Relaxed structures from a DFT study of C on Si's site next to interstitial Cu in Si (Fd-3m)

They can include metastable forms and reference structures, such as a clean host or a free molecule. Learned potentials proposed many of the starting structures, and made any amorphous part.

A periodic cell (CCuSi215, net moment 1 μB), relaxed in HSE06:
217
Lattice="16.3327 0 0 0 0 16.3327 0 -16.3327 0" pbc="T T T"
Si 0.575 -15.649 0.58
Si 14.288 -13.042 0.599
Si 6.126 -15.654 0.68
Si 11.533 -15.698 0.716
Si 3.408 -12.931 0.677
Si 8.861 -12.939 0.677
Si 0.679 -10.221 0.671
Si 6.135 -10.21 0.677
Si 11.587 -10.227 0.675
Si 3.4 -7.483 0.675
Si 8.853 -7.497 0.682
Si 14.297 -7.49 0.678
Si 6.113 -4.768 0.682
Si 11.563 -4.786 0.697
Si 0.676 -4.746 0.671
Si 8.821 -2.062 0.701
Si 3.385 -2.031 0.669
Si 14.275 -2.022 0.66
Si 4.767 -14.29 2.038
Si 15.658 -14.294 2.037
Si 2.047 -11.57 2.036
Si 7.5 -11.57 2.034
Si 12.948 -11.63 1.986
Si 10.22 -8.861 2.037
Si 15.659 -8.854 2.034
Si 4.771 -8.842 2.031
Si 2.041 -6.113 2.029
Si 7.487 -6.128 2.039
Si 12.934 -6.137 2.048
Si 4.751 -3.396 2.035
Si 15.644 -3.383 2.022
Si 1.981 -0.664 1.974
Si 10.204 -14.297 2.052
Si 10.205 -3.413 2.051
Si 7.475 -0.684 2.052
Si 12.916 -0.707 2.062
Si 3.372 -15.653 3.364
Si 8.85 -15.662 3.406
Si 14.29 -15.659 3.396
Si 0.686 -12.932 3.396
Si 6.137 -12.933 3.395
Si 11.581 -12.939 3.394
Si 3.411 -10.204 3.39
Si 8.857 -10.213 3.402
Si 14.296 -10.241 3.368
Si 0.683 -7.479 3.391
Si 6.129 -7.487 3.401
Si 11.575 -7.499 3.406
Si 3.401 -4.761 3.399
Si 8.846 -4.771 3.409
Si 14.291 -4.751 3.389
Si 11.563 -2.059 3.424
Si 0.676 -2.032 3.384
Si 6.113 -2.044 3.406
Si 4.777 -11.563 4.75
Si 2.052 -8.837 4.749
Si 15.657 -6.108 4.746
Si 4.747 -0.673 4.749
Si 2.046 -14.291 4.756
Si 7.501 -14.291 4.757
Si 12.938 -14.296 4.762
Si 10.225 -11.572 4.758
Si 15.66 -11.57 4.755
Si 12.944 -8.865 4.751
Si 7.496 -8.847 4.76
Si 4.769 -6.12 4.758
Si 10.216 -6.129 4.768
Si 2.04 -3.391 4.751
Si 7.487 -3.4 4.767
Si 12.934 -3.41 4.776
Si 10.21 -0.684 4.775
Si 15.654 -0.679 4.76
Si 0.686 -15.652 6.12
Si 6.145 -15.655 6.108
Si 11.579 -15.654 6.129
Si 3.419 -12.928 6.107
Si 8.863 -12.933 6.121
Si 14.3 -12.93 6.12
Si 0.69 -10.198 6.107
Si 6.135 -10.207 6.12
Si 11.582 -10.213 6.124
Si 3.41 -7.48 6.119
Si 8.855 -7.488 6.126
Si 14.296 -7.467 6.105
Si 0.683 -4.752 6.118
Si 6.129 -4.762 6.125
Si 11.575 -4.768 6.137
Si 3.399 -2.036 6.121
Si 8.852 -2.044 6.136
Si 14.297 -2.039 6.128
Si 4.801 -14.282 7.455
Si 10.222 -14.292 7.491
Si 15.662 -14.288 7.482
Si 2.06 -11.558 7.465
Si 7.505 -11.565 7.478
Si 12.945 -11.571 7.488
Si 4.776 -8.84 7.479
Si 10.225 -8.845 7.483
Si 15.669 -8.817 7.455
Si 2.052 -6.111 7.476
Si 7.496 -6.121 7.485
Si 12.944 -6.112 7.503
Si 4.771 -3.392 7.481
Si 10.22 -3.399 7.499
Si 15.659 -3.395 7.492
Si 2.045 -0.675 7.488
Si 7.507 -0.675 7.501
Si 12.941 -0.677 7.494
Si 3.455 -15.649 8.802
Si 0.708 -12.927 8.824
Si 6.149 -12.928 8.838
Si 3.417 -10.201 8.84
Si 8.863 -10.204 8.843
Si 14.307 -10.17 8.809
Si 0.69 -7.469 8.837
Si 6.135 -7.481 8.845
Si 3.411 -4.752 8.842
Si 6.135 -2.039 8.849
Si 8.888 -15.654 8.879
Si 14.305 -15.647 8.854
Si 11.58 -12.932 8.854
Si 11.582 -7.486 8.852
Si 8.857 -4.763 8.852
Si 14.296 -4.73 8.879
Si 0.679 -2.033 8.859
Si 11.587 -2.036 8.865
Si 2.117 -14.277 10.147
Si 15.703 -11.507 10.146
Si 7.501 -14.291 10.209
Si 12.942 -14.296 10.223
Si 4.791 -11.559 10.198
Si 10.216 -11.57 10.209
Si 2.06 -8.826 10.197
Si 7.505 -8.839 10.203
Si 12.945 -8.849 10.209
Si 4.777 -6.111 10.202
Si 10.225 -6.12 10.211
Si 15.66 -6.117 10.209
Si 2.047 -3.397 10.209
Si 7.5 -3.395 10.209
Si 4.773 -0.677 10.205
Si 15.648 -0.672 10.231
Si 12.948 -3.347 10.269
Si 10.27 -0.676 10.263
Si 0.791 -15.666 11.475
Si 14.319 -12.843 11.481
Si 6.136 -15.652 11.568
Si 3.434 -12.918 11.557
Si 8.859 -12.933 11.571
Si 0.709 -10.186 11.565
Si 6.149 -10.199 11.566
Si 11.58 -10.216 11.57
Si 3.419 -7.468 11.566
Si 8.863 -7.483 11.572
Si 14.3 -7.482 11.569
Si 0.686 -4.758 11.57
Si 6.137 -4.757 11.571
Si 11.581 -4.756 11.578
Si 3.408 -2.038 11.57
Si 8.861 -2.038 11.578
Si 11.658 -15.668 11.684
Si 14.288 -1.96 11.681
Si 16.053 -13.987 12.626
Si 4.778 -14.287 12.926
Si 10.214 -14.298 12.936
Si 7.501 -11.571 12.93
Si 12.943 -11.584 12.934
Si 2.118 -11.508 12.916
Si 10.222 -8.852 12.93
Si 4.801 -8.816 12.921
Si 15.662 -8.843 12.926
Si 2.046 -6.117 12.929
Si 7.501 -6.119 12.93
Si 12.939 -6.123 12.934
Si 4.767 -3.399 12.928
Si 10.204 -3.413 12.936
Si 15.658 -3.399 12.933
Si 2.045 -0.679 12.933
Si 7.491 -0.682 12.933
Cu 13.984 -14.576 13.219
Si 13.017 -0.634 13.242
Si 8.852 -15.662 14.3
Si 3.41 -15.645 14.284
Si 11.658 -13.045 14.306
Si 6.136 -12.929 14.291
Si 0.791 -12.837 14.304
Si 3.456 -10.163 14.287
Si 8.888 -10.24 14.293
Si 14.305 -10.215 14.285
Si 0.686 -7.481 14.29
Si 6.146 -7.469 14.294
Si 11.579 -7.49 14.292
Si 8.85 -4.768 14.3
Si 14.29 -4.757 14.297
Si 3.372 -4.725 14.292
Si 11.534 -2.078 14.336
Si 6.126 -2.042 14.292
Si 0.575 -1.942 14.287
C 13.946 -15.966 14.605
Si 15.369 -0.537 15.508
Si 13.017 -14.604 15.606
Si 2.045 -14.294 15.65
Si 4.774 -11.567 15.648
Si 10.27 -11.625 15.648
Si 15.648 -11.593 15.643
Si 7.507 -8.863 15.646
Si 12.941 -8.856 15.648
Si 2.045 -8.85 15.646
Si 4.747 -6.11 15.644
Si 1.981 -3.335 15.635
Si 4.763 -0.677 15.649
Si 7.491 -14.295 15.653
Si 10.21 -6.136 15.655
Si 15.654 -6.121 15.651
Si 7.475 -3.413 15.656
Si 12.916 -3.424 15.678
Si 10.176 -0.709 15.68

A periodic cell (CCuSi215, charge -1), relaxed in HSE06:
217
Lattice="16.3327 0 0 0 0 16.3327 0 -16.3327 0" pbc="T T T"
Si 0.681 -15.652 0.686
Si 11.568 -15.651 0.682
Si 6.123 -15.627 0.704
Si 3.408 -12.925 0.691
Si 8.848 -12.932 0.679
Si 14.288 -12.926 0.687
Si 0.706 -10.209 0.704
Si 6.125 -10.208 0.689
Si 11.544 -10.207 0.704
Si 3.401 -7.485 0.679
Si 8.842 -7.491 0.691
Si 14.294 -7.49 0.687
Si 0.682 -4.765 0.682
Si 6.126 -4.789 0.704
Si 11.569 -4.764 0.686
Si 3.407 -2.045 0.687
Si 8.843 -2.039 0.687
Si 14.291 -2.042 0.682
Si 10.208 -14.291 2.044
Si 15.656 -14.286 2.048
Si 7.49 -11.574 2.045
Si 12.924 -11.567 2.046
Si 4.759 -8.843 2.045
Si 15.659 -8.849 2.046
Si 2.042 -6.125 2.044
Si 12.926 -6.13 2.048
Si 4.765 -3.409 2.046
Si 10.203 -3.406 2.048
Si 15.652 -3.403 2.046
Si 2.047 -0.677 2.048
Si 7.484 -0.674 2.046
Si 12.93 -0.681 2.046
Si 4.771 -14.249 2.083
Si 2.084 -11.562 2.083
Si 10.166 -8.854 2.083
Si 7.479 -6.167 2.083
Si 3.41 -15.64 3.407
Si 8.843 -15.648 3.405
Si 14.291 -15.649 3.409
Si 0.693 -12.923 3.407
Si 11.564 -12.926 3.405
Si 14.291 -10.208 3.403
Si 0.685 -7.49 3.405
Si 11.557 -7.493 3.407
Si 3.407 -4.769 3.405
Si 8.84 -4.776 3.407
Si 14.291 -4.767 3.409
Si 0.684 -2.042 3.409
Si 6.125 -2.042 3.403
Si 11.565 -2.042 3.409
Si 6.13 -12.863 3.46
Si 3.469 -10.203 3.46
Si 8.78 -10.213 3.46
Si 6.12 -7.553 3.46
Si 7.483 -14.283 4.755
Si 12.924 -14.286 4.766
Si 2.095 -14.238 4.768
Si 10.2 -11.567 4.754
Si 15.657 -11.566 4.763
Si 12.925 -8.85 4.763
Si 2.05 -8.85 4.754
Si 10.155 -6.178 4.768
Si 4.766 -6.133 4.754
Si 15.658 -6.13 4.766
Si 2.047 -3.409 4.766
Si 7.483 -3.408 4.763
Si 12.916 -3.417 4.77
Si 4.767 -0.676 4.763
Si 10.203 -0.675 4.766
Si 15.666 -0.667 4.77
Si 4.97 -11.362 4.914
Si 7.279 -9.054 4.914
C 6.125 -10.208 6.044
Si 0.712 -15.621 6.122
Si 6.124 -15.643 6.119
Si 11.534 -15.618 6.127
Si 14.292 -12.926 6.124
Si 3.487 -12.846 6.117
Si 8.765 -12.848 6.111
Si 0.69 -10.208 6.119
Si 11.559 -10.208 6.119
Si 3.485 -7.568 6.111
Si 8.762 -7.571 6.117
Si 14.29 -7.49 6.124
Si 0.715 -4.798 6.127
Si 6.125 -4.774 6.119
Si 11.537 -4.796 6.122
Si 3.407 -2.041 6.124
Si 8.843 -2.042 6.124
Si 14.291 -2.042 6.126
Si 7.258 -11.341 7.273
Si 4.991 -9.074 7.273
Si 4.753 -14.292 7.478
Si 15.656 -14.29 7.485
Si 10.15 -14.233 7.476
Si 2.041 -11.58 7.478
Si 12.923 -11.565 7.481
Si 15.659 -8.852 7.481
Si 10.209 -8.836 7.478
Si 2.1 -6.183 7.476
Si 7.497 -6.124 7.478
Si 12.927 -6.126 7.485
Si 4.768 -3.41 7.481
Si 10.206 -3.406 7.485
Si 15.668 -3.419 7.48
Si 2.043 -0.677 7.485
Si 7.481 -0.674 7.481
Si 12.914 -0.665 7.48
Si 3.401 -15.649 8.845
Si 8.837 -15.637 8.837
Si 14.287 -15.649 8.842
Si 0.683 -12.932 8.845
Si 6.103 -12.882 8.776
Si 11.554 -12.92 8.837
Si 3.45 -10.23 8.776
Si 8.799 -10.187 8.776
Si 14.291 -10.208 8.842
Si 0.696 -7.496 8.837
Si 6.146 -7.534 8.776
Si 11.566 -7.484 8.845
Si 3.413 -4.779 8.837
Si 8.849 -4.767 8.845
Si 14.295 -4.767 8.842
Si 0.684 -2.045 8.842
Si 6.125 -2.042 8.842
Si 11.566 -2.038 8.842
Cu 6.124 -10.208 9.096
Si 2.025 -14.308 10.208
Si 7.471 -14.253 10.159
Si 12.921 -14.284 10.199
Si 4.678 -11.655 10.246
Si 10.17 -11.554 10.159
Si 15.658 -11.567 10.203
Si 2.08 -8.862 10.159
Si 7.572 -8.761 10.246
Si 12.925 -8.849 10.203
Si 4.779 -6.163 10.159
Si 10.225 -6.108 10.208
Si 15.661 -6.132 10.199
Si 2.049 -3.412 10.199
Si 7.484 -3.408 10.203
Si 12.934 -3.399 10.203
Si 4.766 -0.675 10.203
Si 10.201 -0.672 10.199
Si 15.648 -0.685 10.203
Si 6.126 -15.629 11.546
Si 8.841 -12.924 11.543
Si 0.704 -10.207 11.547
Si 11.545 -10.209 11.546
Si 3.408 -7.492 11.543
Si 6.124 -4.788 11.546
Si 0.672 -15.661 11.573
Si 11.566 -15.649 11.563
Si 3.347 -12.986 11.637
Si 14.287 -12.925 11.564
Si 6.125 -10.208 11.586
Si 14.295 -7.491 11.564
Si 8.902 -7.431 11.637
Si 0.684 -4.767 11.563
Si 11.578 -4.755 11.573
Si 3.408 -2.046 11.564
Si 8.842 -2.038 11.564
Si 14.291 -2.042 11.568
Si 10.201 -14.284 12.918
Si 15.647 -14.289 12.93
Si 7.492 -11.575 12.926
Si 12.92 -11.563 12.921
Si 15.663 -8.853 12.921
Si 4.758 -8.841 12.926
Si 2.049 -6.132 12.918
Si 12.935 -6.127 12.93
Si 4.77 -3.413 12.921
Si 10.206 -3.397 12.93
Si 15.655 -3.405 12.927
Si 2.044 -0.686 12.93
Si 7.48 -0.67 12.921
Si 12.928 -0.678 12.927
Si 4.769 -14.311 12.952
Si 2.022 -11.564 12.952
Si 10.228 -8.852 12.952
Si 7.481 -6.105 12.952
Si 3.402 -15.663 14.305
Si 14.288 -15.651 14.292
Si 8.843 -15.648 14.286
Si 0.67 -12.931 14.305
Si 6.126 -12.927 14.293
Si 11.565 -12.926 14.285
Si 3.406 -10.207 14.293
Si 8.844 -10.209 14.293
Si 14.291 -10.208 14.294
Si 0.684 -7.49 14.286
Si 6.124 -7.489 14.293
Si 11.579 -7.485 14.305
Si 3.407 -4.768 14.286
Si 8.848 -4.753 14.305
Si 14.294 -4.765 14.292
Si 0.682 -2.045 14.292
Si 6.125 -2.042 14.294
Si 11.568 -2.039 14.292
Si 2.044 -14.289 15.661
Si 7.486 -14.29 15.653
Si 12.928 -14.288 15.652
Si 4.767 -11.566 15.654
Si 10.207 -11.569 15.653
Si 15.657 -11.565 15.67
Si 12.925 -8.851 15.67
Si 2.043 -8.847 15.653
Si 7.483 -8.85 15.654
Si 4.764 -6.126 15.653
Si 10.206 -6.127 15.661
Si 15.654 -6.129 15.652
Si 2.045 -3.405 15.652
Si 7.481 -3.408 15.67
Si 12.929 -3.404 15.653
Si 4.768 -0.676 15.67
Si 10.204 -0.678 15.652
Si 15.653 -0.68 15.653
